Relaxed structures from a DFT study of the 180° domain wall on (10-10) in wurtzite Al0.833Mg0.083Si0.083N

They can include metastable forms and reference structures, such as a clean host or a free molecule. Learned potentials proposed many of the starting structures, and made any amorphous part.

The alloy with the wall at one place (Al90Mg9N108Si9), relaxed in r2SCAN+rVV10:
216
Lattice="9.9633 0 -0.0113 0 9.3259 -0.0064 -0.0282 1.5392 24.2767" pbc="T T T"
N 2.695 2.143 0.858
Al 4.576 2.24 0.942
N 7.648 2.15 0.86
Al 9.683 2.234 0.939
N 2.709 5.442 0.882
N 7.687 5.369 0.936
Al 9.637 5.357 0.939
N 2.729 8.477 0.941
Al 4.589 5.389 0.96
Al 4.637 8.445 0.957
Al 9.659 8.472 0.96
N 7.678 8.574 1.019
N 0.239 0.695 1.818
Al 2.153 0.699 1.811
N 5.336 0.694 1.83
Si 7.078 0.715 1.776
N 0.074 3.784 1.812
Mg 2.133 3.8 1.82
N 5.21 3.788 1.827
Al 7.089 3.811 1.766
N 0.222 6.918 1.812
Al 2.142 6.898 1.806
Al 7.093 6.901 1.823
N 5.238 6.931 1.851
N 2.805 0.801 3.546
N 7.632 0.833 3.525
Al 4.632 0.681 3.632
Al 9.627 0.705 3.589
N 7.65 3.716 3.616
Al 4.6 3.818 3.626
Al 9.612 3.779 3.592
N 2.749 6.805 3.559
Al 4.595 6.903 3.631
N 7.694 6.87 3.593
Al 9.604 6.91 3.602
N 2.771 3.787 3.747
N 0.233 2.236 4.496
Al 2.158 2.244 4.505
N 5.333 2.237 4.538
Si 7.086 2.301 4.478
N 0.198 5.326 4.482
Al 2.141 5.342 4.508
N 5.245 5.348 4.518
Al 7.108 5.346 4.514
Al 7.123 8.415 4.515
N 0.075 8.49 4.455
Mg 2.132 8.465 4.509
N 5.223 8.474 4.532
N 7.684 2.407 6.154
N 7.717 8.348 6.24
N 2.737 2.229 6.315
Al 4.613 2.217 6.335
Al 9.647 2.241 6.273
N 2.744 5.339 6.313
Al 9.636 5.344 6.281
Al 4.617 5.364 6.288
Al 4.595 8.449 6.343
Al 9.598 8.428 6.253
N 7.677 5.254 6.352
N 2.754 8.456 6.423
N 0.265 6.889 7.06
N 0.211 0.687 7.195
Al 2.143 0.663 7.214
Mg 7.155 0.665 7.217
N 0.24 3.78 7.176
Al 2.134 3.797 7.179
N 5.331 3.783 7.182
Si 7.109 3.798 7.153
Al 2.124 6.903 7.199
N 5.214 6.883 7.191
Al 7.104 6.906 7.222
N 5.101 0.697 7.315
N 7.666 3.748 8.852
N 2.754 3.782 8.945
N 2.817 0.694 9.028
Si 4.588 0.683 8.985
Al 9.625 0.669 9.016
Al 4.62 3.782 8.985
Al 9.65 3.777 8.968
N 2.723 6.876 8.995
Al 4.612 6.888 8.975
N 7.57 6.91 9.018
Mg 9.634 6.918 8.976
N 7.766 0.677 9.114
N 5.205 2.147 9.817
N 5.176 8.553 9.822
N 0.236 2.233 9.875
Al 7.122 2.185 9.873
Al 2.136 2.265 9.896
N 0.265 5.241 9.902
Al 2.126 5.325 9.89
N 5.204 5.314 9.888
Al 7.097 5.352 9.86
Al 2.146 8.423 9.921
Al 7.112 8.475 9.879
N 0.299 8.556 9.973
N 2.798 2.334 11.605
N 7.721 5.317 11.649
Al 9.638 5.31 11.641
N 2.799 8.337 11.648
N 7.651 2.166 11.746
Al 9.629 2.208 11.692
Al 4.617 2.255 11.67
N 2.736 5.338 11.689
Al 4.605 5.329 11.695
Al 4.615 8.426 11.666
Al 9.628 8.491 11.705
N 7.654 8.519 11.755
N 0.213 3.768 12.473
Al 2.116 3.778 12.541
N 5.267 3.78 12.544
Al 2.128 6.882 12.547
N 5.261 6.892 12.527
Al 7.153 6.862 12.544
Mg 2.163 10.008 12.534
N 5.307 10.001 12.492
Al 7.157 3.808 12.591
N 0.178 6.89 12.556
N 0.082 10.013 12.631
Si 7.105 9.999 12.551
N 7.197 9.988 14.331
N 2.38 3.773 14.38
Al 5.193 3.799 14.423
Al 0.303 6.905 14.435
N 2.209 6.883 14.444
Al 5.258 6.888 14.41
Al 5.238 9.99 14.402
Mg 0.282 3.765 14.463
N 7.23 3.897 14.525
N 7.22 6.811 14.472
Al 0.346 10.006 14.461
N 2.234 9.997 14.528
Al 2.808 2.226 15.293
N 4.734 2.203 15.263
Al 7.81 2.225 15.308
Al 2.795 5.314 15.292
N 4.702 5.37 15.28
Si 7.815 5.375 15.307
N 4.722 8.441 15.282
Al 7.824 8.433 15.273
N 9.666 8.437 15.298
Al 2.78 8.452 15.327
N 9.627 2.116 15.386
N 9.529 5.45 15.358
N 2.124 5.233 17.039
N 7.257 5.419 17.05
Al 0.325 2.199 17.11
N 2.211 2.219 17.112
Al 5.277 2.226 17.065
N 7.176 2.201 17.085
Al 0.29 5.318 17.106
Al 5.26 5.35 17.071
Al 5.285 8.431 17.089
N 7.245 8.375 17.125
Al 0.311 8.465 17.098
N 2.155 8.518 17.089
N 4.675 3.781 17.823
Al 2.808 3.768 17.944
Al 7.795 3.746 17.992
N 9.678 3.764 17.989
Mg 2.797 6.864 18.003
N 4.833 6.897 17.953
Si 7.792 6.902 17.98
N 9.563 6.893 18.003
Al 2.796 10.001 17.964
N 4.71 9.991 17.976
Al 7.787 10.007 18.015
N 9.666 9.986 18.034
Al 5.256 6.875 19.748
N 7.244 6.874 19.681
N 2.242 3.665 19.839
Al 0.3 3.755 19.79
Mg 5.234 3.784 19.754
N 7.281 3.764 19.765
Al 0.29 6.891 19.826
Al 0.305 9.988 19.808
Al 5.248 9.979 19.781
N 7.156 10.009 19.807
N 2.229 10.069 19.833
N 2.121 6.896 19.901
Al 7.795 2.24 20.649
N 4.629 5.435 20.618
N 4.547 2.11 20.746
Si 2.807 2.197 20.674
N 9.673 2.204 20.688
Al 7.807 5.28 20.657
N 9.692 5.313 20.674
Al 2.812 5.357 20.695
Al 2.803 8.417 20.692
N 4.707 8.437 20.669
Al 7.777 8.455 20.667
N 9.655 8.454 20.693
N 2.193 2.2 22.361
Al 0.294 2.185 22.466
Al 5.247 2.216 22.501
N 7.201 2.295 22.51
N 7.333 5.218 22.527
Al 0.305 5.341 22.481
N 2.177 5.303 22.495
Mg 5.263 5.324 22.481
Al 0.309 8.431 22.498
Al 5.271 8.423 22.482
N 7.181 8.435 22.467
N 2.186 8.467 22.471
N 9.585 3.737 23.325
Al 2.817 3.757 23.313
Si 7.797 3.752 23.313
Al 2.806 6.895 23.335
Al 7.756 6.867 23.344
N 9.67 6.884 23.338
Al 2.81 9.982 23.34
N 4.685 3.669 23.397
N 4.704 6.977 23.41
N 4.738 9.986 23.368
Al 7.743 9.995 23.351
N 9.648 9.991 23.362

The alloy with the wall at one place (Al90Mg9N108Si9), relaxed in r2SCAN+rVV10:
216
Lattice="9.9633 0 0.005 0 9.3259 -0.0072 0.0117 1.5372 24.2798" pbc="T T T"
N 2.751 2.248 0.947
Al 4.638 2.277 0.918
Al 4.595 5.35 0.936
N 7.708 5.353 0.851
Al 4.649 8.443 0.932
N 2.731 8.458 0.942
N 7.675 2.155 0.986
Al 9.673 2.226 0.958
N 2.732 5.347 1.039
Al 9.689 5.355 0.956
Mg 9.755 8.473 0.966
N 7.579 8.571 0.996
Al 2.169 0.693 1.836
N 5.318 0.723 1.777
Si 7.08 0.702 1.783
N 0.22 3.791 1.814
Al 2.153 3.809 1.839
N 5.257 3.802 1.801
Al 7.107 3.786 1.783
Al 2.154 6.885 1.839
N 5.232 6.888 1.795
Al 7.1 6.929 1.794
N 0.316 0.802 1.893
N 0.29 6.801 1.882
N 7.641 0.782 3.537
N 2.824 0.579 3.578
Al 4.662 0.654 3.605
Al 9.64 0.724 3.605
N 7.67 3.728 3.633
Al 4.627 3.826 3.593
Al 9.632 3.774 3.625
N 2.783 3.878 3.597
N 2.74 6.91 3.647
Al 4.629 6.908 3.594
N 7.733 6.867 3.575
Al 9.632 6.879 3.607
N 5.3 8.438 4.365
N 0.116 2.243 4.52
Mg 2.15 2.222 4.51
N 5.333 2.26 4.472
Si 7.102 2.261 4.477
N 0.234 5.331 4.526
Al 2.144 5.358 4.484
N 5.233 5.355 4.518
Al 7.115 5.358 4.518
Al 2.131 8.45 4.488
Al 7.125 8.424 4.476
N 0.205 8.465 4.479
N 7.675 2.245 6.174
Al 4.637 2.228 6.332
Al 9.611 2.244 6.285
N 7.741 5.35 6.31
Al 9.629 5.315 6.305
Al 4.634 5.359 6.314
N 7.748 8.43 6.274
Mg 4.628 8.451 6.276
Al 9.648 8.463 6.285
N 2.769 2.232 6.416
N 2.682 5.438 6.353
N 2.537 8.365 6.352
Al 7.091 0.65 7.149
N 5.307 0.762 7.134
N 0.168 0.695 7.198
Al 2.105 0.691 7.218
N 0.231 3.782 7.207
Al 2.141 3.774 7.207
N 5.208 3.811 7.193
Al 7.082 3.804 7.173
N 0.31 6.874 7.215
Si 2.106 6.904 7.174
Al 7.1 6.902 7.169
N 5.271 6.802 7.255
N 2.706 6.89 8.862
N 2.605 0.663 8.991
Mg 4.629 0.698 8.996
Al 9.613 0.665 9.012
N 2.729 3.814 8.986
Al 4.622 3.782 9.013
N 7.71 3.798 8.974
Al 9.603 3.782 9.002
Al 4.647 6.865 8.974
Al 9.623 6.895 9.022
N 7.715 6.963 9.035
N 7.674 9.888 9.055
Al 2.13 2.235 9.83
Al 2.106 8.449 9.808
Si 7.098 8.407 9.848
N 0.162 2.231 9.855
Al 7.109 2.237 9.872
N 5.256 2.342 9.938
N 0.216 5.344 9.868
Al 2.148 5.337 9.854
N 5.208 5.344 9.905
Al 7.104 5.348 9.864
N 5.364 8.327 9.906
N 0.189 8.433 9.855
N 2.243 8.328 11.626
Al 0.36 2.248 11.731
N 2.224 2.327 11.651
Al 0.358 5.322 11.744
N 2.263 5.353 11.731
Al 0.379 8.445 11.721
N 7.328 8.356 11.679
Al 5.33 2.248 11.765
N 7.286 2.238 11.75
Al 5.267 5.345 11.772
N 7.255 5.449 11.813
Al 5.294 8.428 11.759
Al 2.835 3.765 12.592
N 4.752 3.797 12.645
Al 7.846 3.782 12.621
N 9.703 3.801 12.61
Al 2.829 6.907 12.6
N 4.739 6.898 12.639
Si 7.864 6.909 12.574
N 9.61 6.893 12.598
Mg 2.84 10 12.579
N 4.902 9.985 12.618
Al 7.859 10.009 12.578
N 9.736 9.985 12.609
N 2.227 3.674 14.341
N 2.177 7.009 14.331
N 7.313 7.026 14.326
Al 0.381 3.768 14.398
Al 5.34 3.794 14.432
N 7.25 3.751 14.396
Al 0.349 6.888 14.406
Al 5.318 6.896 14.416
N 7.285 9.917 14.418
Al 0.393 10.013 14.4
Al 5.325 9.981 14.412
N 2.226 9.985 14.523
Al 2.835 2.216 15.296
N 4.781 2.212 15.309
Al 7.847 2.219 15.305
N 9.707 2.208 15.279
Mg 2.831 5.34 15.288
Al 7.842 5.291 15.316
N 9.732 5.346 15.274
N 4.888 5.366 15.303
Al 2.828 8.445 15.298
N 4.753 8.426 15.322
N 9.614 8.449 15.302
Si 7.864 8.501 15.269
N 7.261 8.606 16.949
N 7.211 5.234 17.036
N 7.262 2.12 17.141
N 2.252 2.22 17.103
Al 5.327 2.207 17.101
Al 0.358 2.251 17.061
Al 0.388 5.324 17.1
Al 5.362 5.302 17.093
Al 0.367 8.407 17.107
N 2.263 8.431 17.106
Al 5.318 8.451 17.098
N 2.263 5.321 17.208
N 9.685 3.766 17.86
Si 7.854 9.997 17.94
Al 2.862 3.773 18.006
N 4.779 3.754 17.978
Al 7.849 3.782 17.992
Al 2.806 6.863 18.033
Mg 7.826 6.864 18.001
N 9.832 6.887 17.991
Al 2.837 9.998 17.974
N 4.737 9.98 17.984
N 9.624 9.985 17.962
N 4.816 6.895 18.113
N 7.257 9.942 19.63
Mg 0.379 3.786 19.767
N 2.433 3.754 19.795
Al 5.306 3.764 19.778
N 7.22 3.776 19.801
Al 0.371 6.869 19.778
N 2.275 6.884 19.824
Si 5.346 6.882 19.825
Al 0.342 9.987 19.795
N 2.25 9.984 19.75
Al 5.326 9.973 19.752
N 7.081 6.888 19.912
N 4.787 8.363 20.648
N 9.699 8.42 20.634
N 9.69 2.127 20.707
Al 2.851 2.207 20.681
N 4.778 2.173 20.675
Al 7.855 2.217 20.655
Al 2.837 5.309 20.686
Al 7.823 5.336 20.695
N 4.798 5.419 20.658
N 9.651 5.436 20.723
Al 2.818 8.441 20.678
Al 7.845 8.406 20.677
N 2.19 5.214 22.412
Al 0.345 5.296 22.442
Al 0.344 8.471 22.429
N 2.193 8.536 22.397
Al 0.351 2.187 22.458
N 2.253 2.206 22.478
Al 5.332 2.2 22.474
N 7.213 2.197 22.45
Al 5.345 5.362 22.52
Al 5.341 8.393 22.524
N 7.277 8.357 22.548
N 7.273 5.392 22.576
Al 7.825 3.731 23.346
Al 2.82 3.763 23.33
N 4.777 3.775 23.314
Mg 2.766 6.877 23.329
N 9.654 6.884 23.327
Al 2.816 9.979 23.337
N 4.767 9.969 23.328
N 9.683 9.977 23.265
N 9.707 3.756 23.36
N 4.85 6.875 23.381
Si 7.871 6.875 23.356
Al 7.846 10.01 23.378

The alloy with the wall at one place (Al90Mg9N108Si9), relaxed in r2SCAN+rVV10:
216
Lattice="9.9633 0 0 0 9.3259 0 0.0239 1.5185 24.281" pbc="T T T"
N 2.756 2.248 0.948
Al 4.643 2.277 0.92
Al 4.599 5.35 0.937
N 7.712 5.353 0.851
Al 4.653 8.443 0.933
N 2.735 8.458 0.944
N 7.679 2.155 0.986
Al 9.677 2.225 0.952
N 2.737 5.346 1.042
Al 9.693 5.355 0.952
Mg 9.759 8.473 0.96
N 7.584 8.571 0.995
Al 2.174 0.694 1.839
N 5.323 0.722 1.779
Si 7.085 0.701 1.782
N 0.225 3.79 1.813
Al 2.158 3.808 1.841
N 5.262 3.803 1.801
Al 7.112 3.786 1.783
Al 2.158 6.885 1.84
N 5.237 6.888 1.796
Al 7.106 6.929 1.794
N 0.322 0.802 1.891
N 0.295 6.801 1.882
N 7.649 0.781 3.535
N 2.832 0.58 3.581
Al 4.671 0.654 3.61
Al 9.651 0.723 3.6
N 7.677 3.728 3.632
Al 4.635 3.828 3.596
Al 9.64 3.771 3.621
N 2.789 3.875 3.601
N 2.747 6.909 3.648
Al 4.636 6.907 3.596
N 7.74 6.869 3.576
Al 9.641 6.879 3.604
N 5.306 8.436 4.369
N 0.125 2.241 4.523
Mg 2.157 2.221 4.514
N 5.342 2.261 4.468
Si 7.109 2.259 4.473
N 0.243 5.327 4.522
Al 2.15 5.357 4.48
N 5.236 5.357 4.521
Al 7.116 5.358 4.514
Al 2.145 8.45 4.488
Al 7.129 8.425 4.474
N 0.22 8.467 4.48
N 7.689 2.239 6.169
Al 4.652 2.233 6.334
Al 9.616 2.238 6.287
N 7.749 5.349 6.304
Al 9.622 5.309 6.294
Al 4.641 5.365 6.328
Mg 4.648 8.437 6.295
N 7.76 8.436 6.27
Al 9.644 8.472 6.278
N 2.796 2.232 6.426
N 2.698 5.439 6.358
N 2.575 8.358 6.359
Al 7.118 0.65 7.15
N 5.316 0.763 7.104
Al 7.111 3.802 7.144
Si 2.093 6.9 7.149
N 0.207 0.692 7.179
Al 2.158 0.683 7.194
N 0.22 3.779 7.184
Al 2.161 3.778 7.181
N 5.219 3.812 7.163
N 0.291 6.879 7.15
Al 7.129 6.905 7.153
N 5.288 6.796 7.25
N 2.248 6.876 8.916
Al 0.313 0.697 9.047
N 2.244 3.821 9.039
N 7.245 3.791 9.043
Al 0.327 6.871 9.045
N 7.395 0.57 9.085
N 2.231 0.662 9.067
Mg 5.223 0.674 9.056
Al 0.344 3.78 9.057
Al 5.296 3.784 9.053
Al 5.313 6.89 9.073
N 7.312 6.977 9.1
Al 7.829 2.218 9.91
N 9.702 2.24 9.92
Al 2.84 2.257 9.913
Al 2.861 5.335 9.903
N 4.76 5.343 9.946
Al 7.831 5.345 9.92
N 9.706 5.345 9.927
Al 2.843 8.427 9.89
Si 7.869 8.441 9.874
N 9.634 8.422 9.908
N 4.699 2.341 9.991
N 4.687 8.328 9.989
N 2.204 2.32 11.639
N 2.165 8.321 11.598
N 7.315 8.355 11.641
Al 0.371 2.248 11.707
Al 5.321 2.245 11.722
N 7.245 2.249 11.706
Al 0.37 5.319 11.713
Al 5.287 5.349 11.749
N 2.25 5.354 11.698
Al 0.351 8.45 11.707
Al 5.296 8.428 11.707
N 7.249 5.449 11.793
Al 2.83 3.763 12.595
N 4.758 3.8 12.639
Al 7.833 3.779 12.625
N 9.7 3.8 12.597
Al 2.817 6.912 12.592
N 4.742 6.9 12.639
Si 7.851 6.91 12.582
N 9.598 6.892 12.592
Mg 2.828 9.986 12.587
N 4.915 9.983 12.611
Al 7.814 10.019 12.584
N 9.708 9.993 12.594
N 2.22 3.675 14.338
N 2.169 7.01 14.323
N 7.303 7.029 14.324
N 7.244 3.749 14.396
Al 0.372 3.769 14.39
Al 5.33 3.793 14.425
Al 0.339 6.888 14.398
Al 5.303 6.898 14.411
N 7.275 9.92 14.423
Al 0.377 10.015 14.391
Al 5.314 9.982 14.406
N 2.212 9.984 14.521
Al 2.827 2.216 15.294
N 4.771 2.212 15.307
Al 7.841 2.22 15.309
N 9.7 2.209 15.273
Mg 2.826 5.342 15.285
Al 7.836 5.29 15.316
N 9.725 5.347 15.266
N 4.883 5.365 15.304
Al 2.819 8.444 15.297
N 4.744 8.428 15.322
N 9.606 8.45 15.293
Si 7.856 8.502 15.269
N 7.255 8.606 16.948
N 7.206 5.233 17.035
N 7.256 2.12 17.142
N 2.246 2.22 17.101
Al 5.32 2.207 17.099
Al 0.353 2.252 17.058
Al 0.383 5.324 17.097
Al 5.357 5.302 17.092
Al 0.361 8.407 17.104
N 2.257 8.43 17.104
Al 5.311 8.452 17.096
N 2.258 5.321 17.206
N 9.68 3.766 17.854
Si 7.85 9.997 17.94
Al 2.858 3.774 18.005
N 4.775 3.754 17.978
Al 7.845 3.783 17.993
Al 2.802 6.863 18.032
Mg 7.821 6.864 18
N 9.828 6.887 17.984
Al 2.833 9.998 17.973
N 4.733 9.98 17.984
N 9.619 9.985 17.956
N 4.812 6.896 18.113
N 7.255 9.942 19.63
N 2.248 9.984 19.75
Mg 0.377 3.786 19.765
N 2.431 3.754 19.794
Al 5.303 3.764 19.778
N 7.217 3.776 19.802
Al 0.368 6.869 19.776
N 2.272 6.883 19.823
Si 5.344 6.882 19.824
Al 0.34 9.987 19.794
Al 5.323 9.973 19.752
N 7.079 6.888 19.911
N 4.786 8.363 20.648
N 9.698 8.42 20.629
N 9.688 2.127 20.701
Al 2.849 2.207 20.681
N 4.777 2.173 20.675
Al 7.854 2.217 20.655
Al 2.836 5.309 20.686
Al 7.822 5.336 20.695
N 4.796 5.419 20.658
N 9.65 5.436 20.718
Al 2.817 8.441 20.678
Al 7.844 8.406 20.677
N 7.214 2.197 22.45
N 2.191 5.214 22.413
Al 0.346 5.296 22.441
Al 0.345 8.471 22.428
N 2.194 8.536 22.398
Al 0.351 2.187 22.457
N 2.254 2.206 22.479
Al 5.332 2.2 22.474
Al 5.345 5.363 22.52
Al 5.342 8.393 22.524
N 7.278 8.356 22.548
N 7.274 5.393 22.576
Al 7.827 3.73 23.346
Al 2.822 3.762 23.331
N 4.779 3.775 23.314
Mg 2.767 6.877 23.331
N 9.656 6.884 23.322
Al 2.818 9.979 23.338
N 4.769 9.969 23.329
N 9.684 9.977 23.259
N 9.708 3.756 23.353
N 4.851 6.875 23.381
Si 7.873 6.875 23.357
Al 7.848 10.01 23.378

The alloy with the wall at one place (Al90Mg9N108Si9), relaxed in r2SCAN+rVV10:
216
Lattice="9.9633 0 0 0 9.3259 0 0.0239 1.5185 24.281" pbc="T T T"
Al 4.651 2.279 0.921
Al 4.607 5.352 0.939
N 7.72 5.355 0.855
Al 4.661 8.445 0.935
N 2.744 8.46 0.946
N 7.688 2.157 0.99
Al 9.685 2.228 0.957
N 2.764 2.25 0.951
N 2.745 5.349 1.044
Al 9.701 5.357 0.956
Mg 9.767 8.475 0.964
N 7.592 8.573 0.999
Al 2.182 0.695 1.841
N 5.331 0.725 1.78
Si 7.093 0.704 1.787
N 0.233 3.793 1.818
Al 2.166 3.811 1.844
N 5.27 3.804 1.804
Al 7.12 3.788 1.788
Al 2.167 6.887 1.844
N 5.245 6.89 1.798
Al 7.114 6.931 1.798
N 0.329 0.804 1.897
N 0.303 6.803 1.886
N 7.655 0.784 3.54
N 2.839 0.581 3.582
Al 4.676 0.656 3.607
Al 9.655 0.725 3.604
N 7.685 3.73 3.637
Al 4.641 3.829 3.596
Al 9.646 3.775 3.625
N 2.796 3.88 3.602
Al 4.643 6.91 3.597
N 7.747 6.869 3.579
Al 9.646 6.881 3.607
N 2.755 6.911 3.651
N 5.315 8.44 4.366
N 0.132 2.244 4.526
Mg 2.165 2.223 4.516
N 5.348 2.261 4.475
Si 7.117 2.262 4.481
N 0.248 5.332 4.532
Al 2.159 5.36 4.49
N 5.248 5.357 4.521
Al 7.13 5.359 4.523
Al 7.14 8.426 4.48
N 0.221 8.467 4.484
Al 2.147 8.452 4.494
N 7.692 2.247 6.178
Al 4.654 2.229 6.331
Al 9.625 2.245 6.284
Al 9.643 5.316 6.305
Al 4.648 5.363 6.316
N 7.755 5.351 6.315
N 7.765 8.432 6.277
Mg 4.645 8.454 6.277
Al 9.662 8.464 6.283
N 2.787 2.231 6.423
N 2.695 5.439 6.358
N 2.554 8.367 6.358
N 5.329 0.764 7.132
N 0.185 0.696 7.206
Al 2.123 0.691 7.229
Al 7.116 0.652 7.159
N 0.245 3.781 7.213
Al 2.156 3.774 7.216
N 5.225 3.813 7.193
Al 7.102 3.805 7.182
N 0.324 6.877 7.22
Si 2.123 6.906 7.184
Al 7.118 6.904 7.177
N 5.286 6.805 7.257
N 2.706 6.889 8.869
N 2.602 0.664 9.007
Mg 4.645 0.7 8.981
Al 9.666 0.667 9.017
N 2.728 3.815 8.992
Al 4.633 3.782 9.002
N 7.726 3.797 8.985
Al 9.629 3.78 9.001
Al 4.659 6.872 8.973
Al 9.65 6.897 9.017
N 7.73 6.966 9.034
N 7.705 9.891 9.072
N 0.215 2.237 9.9
Al 2.145 2.236 9.88
Al 7.103 2.239 9.899
N 0.23 5.345 9.899
Al 2.145 5.334 9.886
N 5.217 5.348 9.915
Al 7.092 5.347 9.882
N 5.393 8.331 9.932
N 0.238 8.427 9.906
Al 2.14 8.45 9.864
Si 7.109 8.411 9.859
N 5.28 2.343 9.954
N 2.783 2.328 11.602
N 2.844 8.309 11.56
N 7.669 8.35 11.623
N 7.725 2.245 11.681
Al 9.623 2.224 11.706
Al 4.63 2.272 11.681
Al 4.622 5.315 11.699
N 2.745 5.355 11.68
Al 9.632 5.352 11.705
Al 4.671 8.437 11.665
Al 9.644 8.443 11.693
N 7.692 5.447 11.75
N 0.201 3.799 12.54
Al 2.156 3.767 12.532
N 0.215 6.9 12.542
Al 2.153 6.912 12.527
Si 7.111 6.909 12.542
Mg 2.245 9.98 12.533
Al 7.171 10.014 12.535
N 5.242 3.808 12.591
Al 7.136 3.779 12.567
N 5.354 6.882 12.565
N 0.086 9.98 12.585
N 5.25 9.996 12.552
N 2.237 3.673 14.367
Al 0.367 3.768 14.427
N 7.273 3.752 14.425
Al 0.369 6.896 14.418
N 2.232 7.01 14.364
N 7.321 7.023 14.357
N 7.268 9.918 14.438
Al 0.382 10.009 14.417
Al 5.287 9.987 14.431
Al 5.33 3.795 14.461
Al 5.304 6.895 14.461
N 2.242 9.986 14.551
Al 2.837 2.219 15.299
N 4.772 2.216 15.312
Al 7.858 2.215 15.296
N 9.707 2.205 15.286
Mg 2.835 5.335 15.284
Al 7.863 5.297 15.308
N 4.874 5.362 15.311
N 9.739 5.354 15.273
Al 2.837 8.447 15.31
N 4.751 8.431 15.324
N 9.618 8.45 15.304
Si 7.871 8.5 15.26
N 7.268 8.607 16.949
N 7.215 5.238 17.029
N 7.267 2.121 17.14
N 2.257 2.222 17.111
Al 5.336 2.208 17.106
Al 0.365 2.253 17.069
Al 0.397 5.327 17.106
Al 5.368 5.304 17.101
Al 0.374 8.409 17.114
N 2.269 8.433 17.117
Al 5.331 8.456 17.105
N 2.27 5.322 17.212
N 9.69 3.77 17.858
Si 7.86 9.998 17.94
Al 2.867 3.776 18.011
N 4.786 3.755 17.98
Al 7.854 3.786 17.988
Al 2.811 6.864 18.037
Mg 7.833 6.866 18
N 9.839 6.889 17.991
Al 2.842 10.001 17.98
N 4.744 9.982 17.985
N 9.63 9.987 17.962
N 4.823 6.898 18.114
N 7.265 9.944 19.632
Mg 0.387 3.789 19.769
N 2.441 3.756 19.8
Al 5.315 3.766 19.781
N 7.228 3.779 19.801
Al 0.379 6.871 19.783
N 2.283 6.885 19.829
Si 5.356 6.885 19.828
Al 0.35 9.989 19.8
N 2.259 9.987 19.756
Al 5.334 9.975 19.756
N 7.09 6.89 19.913
N 9.708 8.422 20.634
N 9.698 2.129 20.706
Al 2.859 2.21 20.686
N 4.787 2.175 20.678
Al 7.864 2.22 20.656
Al 2.846 5.312 20.691
Al 7.833 5.338 20.697
N 4.807 5.422 20.66
N 9.66 5.438 20.723
Al 2.827 8.443 20.682
N 4.796 8.366 20.65
Al 7.854 8.408 20.679
N 2.2 5.216 22.417
Al 0.355 5.298 22.446
Al 0.354 8.473 22.433
N 2.203 8.538 22.402
Al 0.361 2.19 22.462
N 2.263 2.208 22.483
Al 5.342 2.202 22.477
N 7.224 2.199 22.453
Al 5.355 5.365 22.523
Al 5.352 8.395 22.527
N 7.284 5.394 22.578
N 7.288 8.359 22.551
Al 7.836 3.733 23.349
Al 2.83 3.765 23.334
N 4.788 3.777 23.317
Mg 2.776 6.879 23.334
N 9.665 6.886 23.326
Al 2.826 9.981 23.342
N 4.778 9.971 23.331
N 9.694 9.98 23.264
N 9.718 3.758 23.358
N 4.861 6.878 23.384
Si 7.882 6.877 23.36
Al 7.857 10.012 23.381
